Relaxed point defects in Cu6Zn3Sn3Se4S8 (Cm)

Each is one defect in a periodic cell, named by the atoms that it adds and removes. Nearby atoms may have rearranged, and its site needn't be the most stable one. Unless it was free, the lattice is the bulk crystal's, which may come from another functional.

One interstitial P atom (Cu24PS32Se16Sn12Zn12, charge -2, atomic moments summing to 0.8 μB), relaxed in r2SCAN:
97
Lattice="7.7995 -7.7428 -0.0052 7.7995 7.7428 -0.0052 3.8983 0 16.5707" pbc="T T T"
Cu 11.722 -2.087 0.048
Cu 11.69 2.05 0.027
Cu 7.781 5.861 0.001
Cu 7.74 -5.936 0.072
Se 7.86 -3.866 1.329
Se 4.011 -0.072 1.303
Se 11.815 -0.022 1.327
Se 7.862 3.794 1.285
S 11.662 -3.947 1.364
S 15.547 -0.051 1.384
S 7.748 -0.037 1.382
S 11.666 3.868 1.398
Zn 9.811 -3.9 2.828
Zn 5.918 -0.057 2.836
Sn 1.957 -0.029 2.799
Sn 9.741 -0.042 2.799
Zn 9.792 3.845 2.814
Sn 5.838 3.862 2.805
Sn 5.831 -3.879 2.858
Zn 13.724 0.003 2.863
S 9.74 -5.784 4.239
S 13.672 -1.887 4.244
S 5.864 1.855 4.205
S 9.786 1.959 4.234
S 9.761 5.724 4.244
S 9.768 -2.02 4.258
S 5.897 -1.902 4.3
S 13.688 1.876 4.294
Cu 7.816 1.992 5.345
Cu 3.917 -1.984 5.429
Cu 11.718 -1.988 5.428
Cu 3.909 1.852 5.363
Cu 11.717 1.883 5.447
Cu 7.815 5.812 5.43
Cu 7.839 -5.726 5.512
Cu 7.849 -2.009 5.517
Se 11.882 -3.968 6.747
Se 3.807 -0.037 6.846
Se 7.812 0.069 6.769
Se 11.603 -0.05 6.91
Se 15.657 0.007 6.865
Se 11.834 3.831 6.879
Se 7.809 3.872 6.85
Se 7.921 -3.872 7.017
Zn 5.884 3.829 8.347
Zn 9.758 -7.716 8.436
Zn 5.983 -3.872 8.432
Sn 5.829 -0.023 8.411
Sn 13.653 0.036 8.44
Zn 9.695 0.329 8.357
Sn 9.802 3.977 8.419
Sn 10.071 -3.683 8.71
S 8.726 -1.267 9.694
S 5.469 -2.031 9.833
S 13.708 -2.027 9.799
S 5.861 1.996 9.834
S 9.809 -5.97 9.888
S 9.775 2.039 9.906
S 13.707 2.021 9.895
S 9.627 5.92 9.876
Cu 11.735 -5.778 11.09
Cu 15.678 1.936 11.073
Cu 7.777 2 11.074
Cu 11.752 2.071 11.095
Cu 15.531 -1.719 11.155
Cu 11.448 5.678 11.205
Cu 12.033 -2.079 11.278
P 9.819 -1.996 11.316
Cu 7.007 -1.467 11.34
Se 8.214 -3.589 12.178
Se 12.07 0.078 12.444
Se 3.97 -0.029 12.509
S 15.549 0.121 12.513
S 11.531 3.847 12.5
Se 7.9 3.978 12.466
S 11.814 -4.012 12.57
S 7.437 0.297 12.61
Sn 9.694 -0.3 13.479
Sn 13.711 3.745 13.77
Sn 17.509 -0.056 13.935
Zn 9.911 -3.934 13.984
Sn 13.728 -3.93 14.031
Zn 9.81 3.727 14.016
Zn 13.807 0.053 14.109
Zn 5.786 -0.027 14.189
S 9.73 1.732 15.184
S 9.766 -2.025 15.31
S 9.729 -5.797 15.38
S 5.825 -1.986 15.389
S 13.677 -1.906 15.415
S 9.739 5.691 15.379
S 5.839 1.888 15.536
S 13.615 1.867 15.5
Cu 7.808 -2.107 16.502
Cu 11.68 -1.825 16.539
Cu 11.575 1.736 16.496
Cu 7.905 1.962 16.534

One interstitial Na atom (Cu24NaS32Se16Sn12Zn12, charge -1), loosely relaxed in r2SCAN:
97
Lattice="7.7995 -7.7428 -0.0052 7.7995 7.7428 -0.0052 3.8983 0 16.5707" pbc="T T T"
Cu 7.816 -5.916 0.018
Cu 7.816 -1.831 0.016
S 11.047 3.865 1.018
Se 8.093 -3.873 1.253
S 11.716 -3.874 1.262
Se 3.999 0.002 1.322
Se 11.796 -0.006 1.314
Se 7.877 3.871 1.262
S 7.738 0.008 1.379
S 15.54 -0.012 1.373
Sn 5.447 -3.855 2.365
Zn 10.006 -3.882 2.706
Sn 1.932 -0.012 2.799
Sn 9.731 0.002 2.793
Sn 5.854 3.872 2.761
Zn 5.919 -0.02 2.915
Zn 13.718 0.021 2.902
Zn 9.698 3.863 2.881
Na 7.694 -3.87 4.067
S 13.64 -1.905 4.248
S 9.759 -5.762 4.259
S 9.766 -1.991 4.255
S 5.903 -1.822 4.313
S 13.69 1.832 4.289
S 5.837 1.906 4.255
S 9.757 1.975 4.277
S 9.762 5.757 4.275
Cu 3.941 -1.915 5.422
Cu 11.706 -1.924 5.445
Cu 11.738 1.933 5.414
Cu 7.788 1.973 5.405
Cu 7.791 5.776 5.403
Cu 3.901 1.944 5.45
Cu 7.788 -5.998 5.61
Cu 7.813 -1.743 5.613
Se 7.727 -3.871 6.915
Se 11.796 -3.864 6.891
Se 3.809 0.01 6.912
Se 11.611 0.005 6.906
Se 7.715 3.874 6.89
Se 11.788 3.876 6.87
Se 15.708 -0.124 6.988
Se 7.911 0.128 6.997
Sn 9.767 -3.874 8.431
Sn 5.837 0.01 8.448
Sn 13.637 -0.012 8.443
Sn 9.757 3.87 8.409
Zn 13.666 -3.873 8.489
Zn 9.8 0.016 8.549
Zn 17.596 -0.011 8.543
Zn 13.636 3.87 8.485
S 9.757 -5.839 9.901
S 5.86 -1.987 9.893
S 13.653 -1.998 9.9
S 9.758 -1.905 9.895
S 9.773 1.92 9.912
S 5.854 1.996 9.907
S 13.661 1.985 9.889
S 9.774 5.823 9.907
Cu 11.704 -5.668 11.094
Cu 11.702 -2.075 11.094
Cu 7.805 -1.844 11.094
Cu 15.611 -1.844 11.079
Cu 7.809 1.844 11.089
Cu 15.602 1.844 11.093
Cu 11.72 2.053 11.104
Cu 11.718 5.691 11.105
Se 7.887 -3.87 12.441
Se 3.947 0.018 12.378
S 7.759 0.001 12.426
Se 11.747 -0.019 12.372
S 15.559 -0.004 12.421
Se 7.87 3.873 12.426
S 11.64 -3.871 12.499
S 11.647 3.872 12.473
Zn 13.701 -0.04 13.845
Sn 13.62 -3.874 13.941
Zn 5.901 0.034 13.852
Sn 9.714 -0.021 13.909
Sn 17.513 0.012 13.905
Zn 9.805 3.869 13.935
Sn 13.615 3.869 13.93
Zn 9.811 -3.874 13.981
S 13.656 -1.854 15.318
S 5.802 -1.811 15.262
S 5.857 1.849 15.321
S 13.6 1.806 15.253
S 9.76 1.974 15.337
S 9.757 5.762 15.339
S 9.753 -5.764 15.391
S 9.751 -1.986 15.393
Cu 7.747 -1.988 16.501
Cu 15.599 -2.009 16.516
Cu 11.7 1.805 16.546
Cu 7.804 2.004 16.518
Cu 15.547 1.982 16.491
Cu 11.7 5.936 16.542

One interstitial Na atom (Cu24NaS32Se16Sn12Zn12, atomic moments summing to 0.7 μB), relaxed in r2SCAN:
97
Lattice="7.7995 -7.7428 -0.0052 7.7995 7.7428 -0.0052 3.8983 0 16.5707" pbc="T T T"
Se 7.881 -3.863 1.29
Se 3.967 0.013 1.258
Se 11.774 -0.001 1.259
S 15.555 0.013 1.334
Se 7.888 3.871 1.276
S 11.642 -3.867 1.372
S 7.744 0.006 1.35
S 11.643 3.865 1.361
Sn 5.828 -3.88 2.792
Zn 9.796 -3.895 2.825
Sn 1.934 0.012 2.79
Zn 5.883 0.032 2.779
Sn 9.732 0.042 2.772
Zn 13.705 0.023 2.77
Sn 5.843 3.866 2.786
Zn 9.797 3.897 2.817
S 9.743 -1.965 4.215
S 5.755 -1.852 4.182
S 13.73 -1.856 4.179
S 5.842 1.878 4.223
S 13.642 1.871 4.217
S 9.741 2.013 4.239
S 9.741 5.769 4.237
S 9.741 -5.756 4.253
Cu 7.662 -1.893 5.31
Cu 11.824 -1.894 5.304
Cu 7.785 -5.778 5.423
Cu 3.899 1.968 5.423
Cu 7.788 1.982 5.396
Cu 11.697 1.988 5.393
Cu 3.863 -1.918 5.451
Cu 7.821 5.831 5.45
Se 7.652 -3.848 6.834
Se 11.839 -3.849 6.839
Se 3.793 0.023 6.877
Se 15.689 0.023 6.886
Se 7.853 0.076 6.898
Se 11.629 0.078 6.882
Se 7.701 3.887 6.865
Se 11.786 3.888 6.878
Na 9.746 -1.96 6.972
Sn 5.809 -0.003 8.436
Sn 13.661 -0.004 8.431
Sn 9.736 3.872 8.381
Zn 13.649 -3.866 8.459
Zn 13.662 3.879 8.462
Zn 9.756 7.64 8.5
Sn 9.74 -4.233 8.617
Zn 9.757 0.188 8.612
S 9.75 -1.837 9.828
S 5.85 -1.983 9.887
S 13.652 -1.986 9.879
S 5.852 1.986 9.882
S 13.655 1.986 9.879
S 9.75 5.785 9.895
S 9.75 1.991 9.97
S 9.757 -6.209 10.146
Cu 11.669 -2.041 11.041
Cu 7.823 -1.809 11.045
Cu 15.591 -1.839 11.085
Cu 7.764 1.835 11.127
Cu 11.734 2.044 11.123
Cu 11.703 5.685 11.088
Cu 11.757 -5.753 11.156
Cu 15.536 1.784 11.159
Se 7.874 -3.863 12.386
S 11.633 -3.867 12.435
Se 11.781 -0.014 12.413
Se 7.867 3.875 12.43
Se 4.015 -0.056 12.475
S 15.508 -0.056 12.514
S 7.736 -0.009 12.468
S 11.644 3.871 12.479
Zn 9.799 -3.871 13.914
Sn 13.599 -3.873 13.898
Sn 9.719 0 13.894
Sn 17.518 -0.009 13.905
Zn 9.803 3.872 13.947
Sn 13.63 3.87 13.901
Zn 5.936 -0.023 13.979
Zn 13.679 -0.021 13.968
S 9.758 -5.75 15.337
S 9.755 -1.99 15.337
S 13.659 1.883 15.346
S 9.755 1.984 15.348
S 5.873 -1.908 15.376
S 13.641 -1.906 15.367
S 5.855 1.889 15.351
S 9.756 5.752 15.363
Cu 11.701 -5.909 16.538
Cu 15.598 -2.067 16.542
Cu 11.685 -1.812 16.549
Cu 11.703 1.819 16.538
Cu 7.802 2.077 16.541
Cu 15.611 2.062 16.533
Cu 11.71 5.93 16.546
Cu 7.821 -2.064 16.56

One interstitial Na atom (Cu48NaS64Se32Sn24Zn24, charge +1), loosely relaxed in r2SCAN:
193
Lattice="15.5989 0 -0.0104 3.8983 0 16.5707 7.7995 -15.4857 -0.0052" pbc="T T T"
Se 11.78 -15.473 1.294
Se 19.582 -15.477 1.289
Se 7.879 -11.6 1.285
Se 15.688 -11.607 1.271
Se 11.781 -7.738 1.28
S 15.551 -7.733 1.35
Se 19.572 -7.732 1.265
Se 7.878 -3.864 1.292
Se 15.685 -3.866 1.288
S 15.538 -15.474 1.373
S 23.339 -15.475 1.369
S 11.64 -11.602 1.365
S 19.434 -11.611 1.351
S 7.733 -7.735 1.363
S 3.84 -3.864 1.378
S 11.64 -3.868 1.371
Sn 9.732 -15.483 2.802
Zn 13.694 -15.48 2.833
Sn 17.531 -15.469 2.793
Zn 21.495 -15.481 2.828
Zn 9.795 -11.642 2.812
Sn 13.642 -11.63 2.773
Zn 17.594 -11.612 2.816
Sn 21.42 -11.632 2.77
Zn 5.879 -7.713 2.811
Sn 9.73 -7.69 2.769
Zn 13.71 -7.71 2.799
Sn 17.532 -7.733 2.787
Sn 5.829 -3.853 2.8
Sn 13.635 -3.853 2.79
Zn 17.596 -3.864 2.829
Zn 9.795 -3.837 2.822
S 21.441 -13.594 4.247
S 17.54 -13.486 4.245
S 9.736 -9.704 4.198
S 17.541 -9.725 4.227
S 13.738 -9.619 4.192
S 21.347 -9.622 4.19
S 5.833 -5.845 4.242
S 13.651 -5.844 4.233
S 17.541 -5.751 4.242
S 9.741 -5.728 4.247
S 17.541 -1.98 4.248
S 13.643 -1.876 4.249
S 13.64 -13.592 4.251
S 9.741 -13.493 4.254
S 9.742 -1.967 4.251
S 5.839 -1.875 4.256
Cu 7.657 -9.631 5.3
Cu 11.809 -9.59 5.251
Cu 11.693 -13.524 5.433
Cu 15.591 -13.54 5.423
Cu 19.489 -13.538 5.42
Cu 23.388 -13.53 5.424
Cu 19.45 -9.671 5.449
Cu 15.593 -5.793 5.421
Cu 19.487 -5.791 5.418
Cu 7.785 -5.741 5.401
Cu 11.699 -5.736 5.394
Cu 3.89 -1.926 5.436
Cu 7.79 -1.909 5.427
Cu 11.693 -1.911 5.425
Cu 15.591 -1.924 5.426
Cu 15.632 -9.668 5.451
Se 11.598 -15.474 6.876
Se 15.682 -15.469 6.886
Se 19.401 -15.468 6.873
Se 23.485 -15.476 6.881
Se 7.729 -11.613 6.912
Se 11.753 -11.613 6.923
Se 15.501 -11.609 6.875
Se 19.582 -11.61 6.886
Na 9.751 -9.626 6.898
Se 7.845 -7.659 6.897
Se 11.642 -7.654 6.881
Se 15.689 -7.726 6.883
Se 19.396 -7.726 6.869
Se 3.984 -3.864 6.89
Se 15.498 -3.863 6.87
Se 7.694 -3.841 6.882
Se 11.788 -3.841 6.891
Sn 13.638 -15.482 8.41
Sn 21.432 -15.483 8.407
Sn 17.535 -11.609 8.411
Sn 13.677 -7.739 8.436
Sn 21.397 -7.738 8.431
Sn 17.534 -3.906 8.4
Sn 9.735 -3.805 8.408
Zn 17.552 -15.459 8.482
Zn 13.664 -11.616 8.491
Zn 21.44 -11.612 8.488
Zn 17.555 -7.75 8.486
Zn 5.844 -3.86 8.494
Zn 13.662 -3.862 8.489
Zn 17.554 -0.106 8.474
Sn 9.736 -11.879 8.568
Zn 9.756 -7.519 8.569
S 9.758 -9.672 9.801
S 17.557 -13.576 9.881
S 13.656 -13.509 9.883
S 21.46 -13.508 9.878
S 13.653 -9.72 9.885
S 21.461 -9.717 9.881
S 17.557 -9.638 9.877
S 17.557 -5.863 9.881
S 5.853 -5.756 9.891
S 13.663 -5.757 9.887
S 5.858 -1.967 9.886
S 13.657 -1.97 9.882
S 17.555 -1.952 9.889
S 9.76 -1.857 9.892
S 9.762 -13.775 10.02
S 9.755 -5.728 9.963
Cu 23.364 -13.689 11.141
Cu 15.605 -13.649 11.084
Cu 11.746 -13.479 11.149
Cu 19.506 -13.431 11.078
Cu 11.672 -9.79 11.057
Cu 19.504 -9.783 11.081
Cu 7.84 -9.57 11.056
Cu 15.604 -9.568 11.082
Cu 7.774 -5.89 11.127
Cu 15.608 -5.913 11.089
Cu 11.736 -5.677 11.121
Cu 19.501 -5.696 11.086
Cu 3.911 -2.06 11.089
Cu 11.707 -2.024 11.091
Cu 7.804 -1.805 11.088
Cu 15.6 -1.844 11.086
Se 19.583 -15.472 12.407
Se 15.682 -11.609 12.406
Se 23.487 -11.609 12.392
S 7.747 -7.75 12.449
Se 11.776 -7.749 12.394
Se 19.581 -7.741 12.403
Se 15.682 -3.878 12.417
Se 7.877 -3.842 12.424
Se 3.996 -0.039 12.446
S 15.538 -15.473 12.464
S 11.638 -11.609 12.453
S 19.44 -11.609 12.454
S 15.54 -7.743 12.457
S 19.44 -3.876 12.465
S 11.648 -3.846 12.476
S 15.53 -0.039 12.49
Sn 17.518 -15.477 13.902
Zn 9.811 -11.613 13.937
Sn 13.619 -11.609 13.897
Zn 17.61 -11.611 13.933
Sn 21.418 -11.611 13.892
Sn 9.721 -7.736 13.898
Zn 13.706 -7.738 13.924
Sn 17.519 -7.737 13.897
Zn 21.513 -7.738 13.919
Sn 5.817 -3.859 13.917
Zn 9.811 -3.859 13.945
Sn 13.623 -3.864 13.915
Zn 17.611 -3.868 13.942
Sn 17.518 -0.006 13.919
Zn 13.724 -15.484 13.961
Zn 13.697 -0.008 13.957
S 21.456 -13.592 15.342
S 17.556 -13.493 15.348
S 25.357 -13.495 15.342
S 9.755 -9.72 15.344
S 17.556 -9.721 15.342
S 13.654 -9.623 15.341
S 21.459 -9.624 15.334
S 13.652 -5.857 15.347
S 21.459 -5.853 15.335
S 9.753 -5.753 15.346
S 17.556 -5.757 15.348
S 13.653 -13.586 15.353
S 9.754 -1.973 15.357
S 17.556 -1.987 15.362
S 5.859 -1.883 15.372
S 13.652 -1.888 15.368
Cu 19.503 -13.668 16.543
Cu 15.602 -13.42 16.548
Cu 23.401 -13.427 16.538
Cu 15.601 -9.793 16.537
Cu 23.402 -9.793 16.536
Cu 11.701 -9.546 16.539
Cu 19.507 -9.549 16.534
Cu 11.696 -5.916 16.546
Cu 19.507 -5.915 16.537
Cu 7.801 -5.669 16.547
Cu 15.601 -5.677 16.543
Cu 11.702 -13.663 16.555
Cu 7.806 -2.046 16.565
Cu 15.602 -2.049 16.56
Cu 11.695 -1.802 16.561
Cu 19.503 -1.805 16.558

One interstitial Ag atom (AgCu24S32Se16Sn12Zn12, charge -1), loosely relaxed in r2SCAN:
97
Lattice="7.7995 -7.7428 -0.0052 7.7995 7.7428 -0.0052 3.8983 0 16.5707" pbc="T T T"
Cu 7.834 -1.897 0.007
Se 8.037 -4.022 1.21
S 11.435 3.75 1.212
Se 3.945 0.035 1.297
Se 11.775 -0.048 1.282
Se 7.862 3.847 1.307
S 11.643 -3.889 1.397
S 15.549 -0.058 1.357
S 7.767 -0.003 1.379
Sn 5.784 -2.757 1.884
Zn 9.773 -3.895 2.842
Sn 1.909 -0.002 2.83
Sn 9.754 -0.011 2.824
Zn 13.702 0.011 2.795
Zn 9.809 3.843 2.819
Sn 5.83 3.919 2.815
Zn 5.902 0.123 2.869
S 9.762 -5.775 4.291
S 9.764 -2.006 4.274
S 13.651 -1.872 4.264
S 5.849 1.973 4.293
S 9.738 1.972 4.276
S 9.745 5.731 4.257
Ag 5.894 -3.793 4.41
S 13.653 1.597 4.396
S 5.869 -1.403 4.629
Cu 11.675 1.885 5.447
Cu 7.829 -5.864 5.463
Cu 3.837 -1.91 5.508
Cu 7.889 -1.902 5.537
Cu 11.715 -1.928 5.464
Cu 3.903 1.935 5.488
Cu 7.808 1.942 5.476
Cu 7.799 5.816 5.454
Se 7.742 -3.897 6.91
Se 11.783 -3.867 6.916
Se 11.746 3.849 6.912
Se 7.708 3.882 6.902
Se 3.75 0.041 6.995
Se 11.577 -0.03 6.963
Se 15.713 -0.037 6.977
Se 7.943 0.057 7.015
Sn 5.831 -0.009 8.434
Sn 13.631 -0.031 8.428
Sn 9.761 -3.877 8.459
Zn 13.658 -3.884 8.496
Sn 9.719 3.871 8.455
Zn 13.651 3.851 8.477
Zn 9.779 0.004 8.607
Zn 17.538 0 8.597
S 9.746 -5.83 9.949
S 5.855 -2.006 9.886
S 13.652 -2.008 9.906
S 9.756 -1.92 9.943
S 9.757 1.919 9.949
S 5.85 1.975 9.903
S 13.654 1.966 9.883
S 9.754 5.824 9.944
Cu 11.708 -5.7 11.103
Cu 11.712 -2.069 11.11
Cu 7.785 -1.856 11.097
Cu 15.589 -1.851 11.105
Cu 7.786 1.834 11.104
Cu 15.579 1.831 11.101
Cu 11.722 2.052 11.099
Cu 11.719 5.673 11.098
Se 7.865 -3.883 12.436
Se 3.96 -0.015 12.393
S 7.744 -0.015 12.435
Se 11.764 -0.011 12.386
S 15.538 -0.011 12.442
Se 7.867 3.86 12.437
S 11.643 -3.888 12.487
S 11.641 3.861 12.48
Zn 9.804 -3.91 13.942
Sn 13.615 -3.897 13.933
Zn 5.902 -0.016 13.88
Sn 9.713 0.003 13.885
Zn 13.699 -0.03 13.89
Sn 17.51 -0.036 13.895
Sn 13.612 3.844 13.924
Zn 9.802 3.855 13.942
S 9.755 -5.8 15.344
S 9.747 -1.988 15.32
S 5.806 -1.871 15.305
S 13.669 -1.881 15.321
S 5.872 1.825 15.316
S 13.61 1.824 15.307
S 9.749 1.972 15.355
S 9.738 5.728 15.357
Cu 11.703 -6.026 16.512
Cu 7.732 -2.069 16.52
Cu 15.584 1.94 16.478
Cu 7.791 2.079 16.541
Cu 11.684 5.879 16.546
Cu 15.585 -2.096 16.556
Cu 11.691 1.808 16.558

One interstitial Ag atom (AgCu24S32Se16Sn12Zn12, atomic moments summing to 0.7 μB), loosely relaxed in r2SCAN:
97
Lattice="7.7995 -7.7428 -0.0052 7.7995 7.7428 -0.0052 3.8983 0 16.5707" pbc="T T T"
Se 11.787 0.007 1.247
Se 7.868 -3.869 1.274
Se 3.968 0.002 1.265
S 7.736 0.009 1.332
S 15.554 0.004 1.34
Se 7.887 3.875 1.287
S 11.653 -3.873 1.353
S 11.645 3.871 1.367
Sn 9.734 0.051 2.733
Sn 5.833 -3.877 2.793
Zn 9.796 -3.91 2.781
Sn 1.933 0.001 2.793
Zn 5.889 0.016 2.778
Zn 13.702 0.014 2.773
Sn 5.838 3.87 2.789
Zn 9.802 3.894 2.825
S 9.74 -1.969 4.138
S 9.746 -5.753 4.237
S 5.782 -1.857 4.197
S 13.702 -1.858 4.197
S 5.842 1.872 4.214
S 13.651 1.869 4.212
S 9.746 2.003 4.232
S 9.744 5.764 4.246
Cu 7.699 -1.912 5.333
Cu 11.783 -1.908 5.327
Cu 7.797 -5.809 5.411
Cu 3.88 -1.919 5.446
Cu 3.902 1.935 5.41
Cu 7.79 2.011 5.372
Cu 11.705 2.015 5.37
Cu 7.812 5.82 5.445
Se 7.635 -3.89 6.841
Se 11.85 -3.892 6.848
Ag 9.744 -1.919 6.923
Se 3.796 0.012 6.879
Se 15.688 0.009 6.886
Se 7.832 0.116 6.905
Se 11.65 0.116 6.887
Se 7.688 3.889 6.869
Se 11.793 3.893 6.879
Sn 5.792 0.005 8.441
Sn 13.674 0.005 8.436
Sn 9.739 3.864 8.382
Zn 13.654 -3.862 8.479
Zn 13.648 3.883 8.478
Zn 9.754 7.65 8.498
Sn 9.735 -4.153 8.615
Zn 9.756 0.129 8.616
S 5.846 -1.976 9.89
S 13.647 -1.978 9.885
S 9.745 -1.839 9.925
S 5.853 1.988 9.896
S 13.654 1.989 9.889
S 9.746 5.788 9.892
S 9.752 1.965 9.956
S 9.756 -6.171 10.116
Cu 11.69 -2.035 11.08
Cu 7.791 -1.813 11.085
Cu 15.59 -1.84 11.083
Cu 7.776 1.836 11.122
Cu 11.726 2.048 11.118
Cu 11.695 5.687 11.083
Cu 11.746 -5.756 11.155
Cu 15.545 1.785 11.155
Se 7.875 -3.87 12.403
S 11.643 -3.875 12.447
Se 11.79 0.001 12.424
Se 7.869 3.875 12.426
Se 4.014 -0.055 12.469
S 15.511 -0.052 12.507
S 7.727 0.002 12.481
S 11.644 3.875 12.475
Zn 9.812 -3.872 13.924
Sn 13.606 -3.876 13.906
Sn 9.716 -0.001 13.895
Sn 17.516 -0.009 13.902
Zn 9.805 3.871 13.94
Sn 13.624 3.866 13.906
Zn 5.928 -0.016 13.986
Zn 13.691 -0.012 13.97
S 9.758 -5.753 15.336
S 9.752 -1.989 15.338
S 9.753 1.986 15.342
S 5.865 -1.907 15.374
S 13.645 -1.901 15.364
S 5.853 1.888 15.363
S 13.657 1.887 15.357
S 9.757 5.749 15.355
Cu 11.694 -5.921 16.541
Cu 15.6 -2.058 16.538
Cu 11.688 -1.817 16.541
Cu 11.696 1.834 16.535
Cu 7.806 2.057 16.54
Cu 15.612 2.071 16.534
Cu 11.703 5.924 16.544
Cu 7.815 -2.063 16.553

One interstitial Ag atom (AgCu48S64Se32Sn24Zn24, charge +1), relaxed in r2SCAN:
193
Lattice="15.5989 0 -0.0104 3.8983 0 16.5707 7.7995 -15.4857 -0.0052" pbc="T T T"
Se 11.781 -15.483 1.29
Se 19.581 -15.481 1.284
Se 7.867 -11.612 1.263
S 11.656 -11.616 1.339
Se 15.688 -11.611 1.271
S 19.432 -11.616 1.349
S 7.724 -7.729 1.349
Se 11.79 -7.733 1.267
Se 19.573 -7.738 1.27
Se 7.882 -3.86 1.292
Se 15.684 -3.864 1.284
S 15.536 -15.48 1.371
S 23.335 -15.482 1.364
S 15.544 -7.736 1.356
S 3.841 -3.868 1.372
S 11.642 -3.868 1.368
Sn 9.73 -7.692 2.736
Zn 13.692 -15.48 2.83
Sn 17.529 -15.481 2.792
Zn 21.491 -15.48 2.825
Zn 9.801 -11.679 2.757
Sn 13.642 -11.63 2.771
Zn 17.595 -11.617 2.816
Sn 21.421 -11.633 2.766
Zn 5.883 -7.712 2.817
Zn 13.7 -7.71 2.808
Sn 17.529 -7.738 2.785
Sn 5.83 -3.853 2.796
Zn 9.8 -3.852 2.825
Sn 13.635 -3.852 2.788
Zn 17.599 -3.87 2.822
Sn 1.931 -0.011 2.798
S 9.741 -9.729 4.111
S 13.638 -13.595 4.248
S 21.439 -13.596 4.244
S 9.74 -13.502 4.235
S 17.538 -13.494 4.24
S 17.539 -9.728 4.228
S 13.714 -9.623 4.196
S 21.359 -9.625 4.191
S 5.831 -5.844 4.242
S 13.651 -5.843 4.234
S 17.539 -5.756 4.237
S 9.742 -5.746 4.241
S 9.745 -1.978 4.249
S 17.544 -1.987 4.245
S 13.645 -1.876 4.247
S 5.842 -1.876 4.254
Cu 7.677 -9.688 5.292
Cu 11.802 -9.671 5.301
Cu 11.687 -13.556 5.415
Cu 15.589 -13.551 5.419
Cu 23.392 -13.56 5.408
Cu 19.486 -13.548 5.415
Cu 15.618 -9.669 5.439
Cu 19.457 -9.667 5.442
Cu 15.594 -5.801 5.418
Cu 19.484 -5.796 5.415
Cu 7.789 -5.737 5.389
Cu 11.697 -5.732 5.387
Cu 3.894 -1.928 5.431
Cu 7.795 -1.918 5.423
Cu 11.697 -1.918 5.422
Cu 15.595 -1.927 5.422
Ag 9.734 -9.577 6.81
Se 11.597 -15.483 6.876
Se 15.681 -15.477 6.883
Se 19.402 -15.475 6.87
Se 7.716 -11.649 6.911
Se 11.758 -11.648 6.921
Se 15.497 -11.614 6.869
Se 19.576 -11.613 6.877
Se 15.688 -7.733 6.882
Se 19.39 -7.728 6.869
Se 7.833 -7.641 6.906
Se 11.65 -7.64 6.89
Se 3.984 -3.867 6.887
Se 15.501 -3.868 6.867
Se 7.697 -3.847 6.878
Se 11.787 -3.846 6.89
Se 15.688 0.001 6.888
Sn 17.529 -11.61 8.407
Sn 13.681 -7.741 8.444
Sn 21.387 -7.74 8.439
Sn 17.534 -3.896 8.4
Sn 9.735 -3.83 8.408
Sn 5.839 0.001 8.413
Sn 13.633 -0.001 8.409
Zn 17.552 -15.463 8.478
Zn 13.67 -11.615 8.493
Zn 21.422 -11.615 8.487
Zn 17.548 -7.743 8.485
Zn 5.847 -3.869 8.488
Zn 13.665 -3.868 8.484
Zn 17.556 -0.076 8.482
Sn 9.73 -11.783 8.561
Zn 9.761 -7.605 8.595
S 17.555 -13.578 9.877
S 13.655 -13.512 9.881
S 21.457 -13.513 9.876
S 9.756 -9.668 9.907
S 13.654 -9.724 9.891
S 21.453 -9.724 9.884
S 17.554 -9.637 9.874
S 17.553 -5.856 9.88
S 5.849 -5.755 9.897
S 9.751 -5.764 9.949
S 13.661 -5.757 9.892
S 5.857 -1.972 9.879
S 13.656 -1.975 9.876
S 9.756 -1.871 9.881
S 17.555 -1.938 9.885
S 9.76 -13.727 9.991
Cu 23.37 -13.687 11.126
Cu 15.604 -13.646 11.081
Cu 11.736 -13.473 11.135
Cu 19.502 -13.437 11.077
Cu 11.701 -9.788 11.099
Cu 19.495 -9.786 11.083
Cu 7.805 -9.57 11.095
Cu 15.607 -9.569 11.085
Cu 7.777 -5.888 11.122
Cu 15.606 -5.912 11.09
Cu 11.724 -5.685 11.114
Cu 19.495 -5.695 11.085
Cu 3.909 -2.054 11.083
Cu 11.701 -2.037 11.079
Cu 7.802 -1.806 11.078
Cu 15.6 -1.848 11.079
Se 19.579 -15.483 12.397
Se 15.684 -11.611 12.41
Se 23.48 -11.62 12.404
Se 11.779 -7.74 12.412
Se 19.579 -7.741 12.403
Se 15.684 -3.876 12.415
Se 7.878 -3.842 12.42
Se 3.992 -0.032 12.436
S 15.54 -15.476 12.455
S 11.644 -11.621 12.467
S 19.44 -11.615 12.455
S 7.734 -7.738 12.463
S 15.535 -7.742 12.46
S 11.645 -3.853 12.469
S 19.441 -3.872 12.459
S 15.528 -0.036 12.477
Zn 9.811 -11.616 13.942
Sn 13.625 -11.614 13.905
Zn 17.614 -11.614 13.934
Sn 21.414 -11.614 13.899
Sn 9.713 -7.738 13.901
Zn 13.708 -7.728 13.941
Sn 17.516 -7.741 13.895
Zn 21.501 -7.732 13.934
Sn 5.818 -3.864 13.911
Zn 9.813 -3.868 13.941
Sn 13.623 -3.863 13.908
Zn 17.616 -3.871 13.937
Sn 9.719 0.001 13.9
Zn 13.692 -0.011 13.943
Sn 17.514 -0.01 13.905
Zn 5.925 -0.01 13.951
S 13.651 -13.6 15.347
S 21.449 -13.601 15.339
S 17.557 -13.502 15.34
S 25.348 -13.505 15.336
S 9.753 -9.722 15.344
S 17.561 -9.724 15.341
S 13.657 -9.624 15.345
S 21.458 -9.626 15.339
S 9.746 -5.754 15.346
S 17.555 -5.758 15.343
S 21.45 -5.849 15.342
S 13.65 -5.846 15.351
S 9.758 -1.979 15.35
S 17.557 -1.988 15.353
S 5.862 -1.888 15.363
S 13.654 -1.888 15.361
Cu 11.694 -13.681 16.539
Cu 19.497 -13.675 16.541
Cu 15.602 -13.439 16.533
Cu 23.393 -13.433 16.532
Cu 15.607 -9.791 16.535
Cu 23.402 -9.795 16.536
Cu 11.701 -9.545 16.535
Cu 19.507 -9.548 16.537
Cu 11.69 -5.903 16.54
Cu 19.496 -5.917 16.541
Cu 7.795 -5.679 16.547
Cu 15.601 -5.674 16.536
Cu 19.505 -1.805 16.544
Cu 7.81 -2.052 16.554
Cu 15.605 -2.051 16.551
Cu 11.7 -1.801 16.551
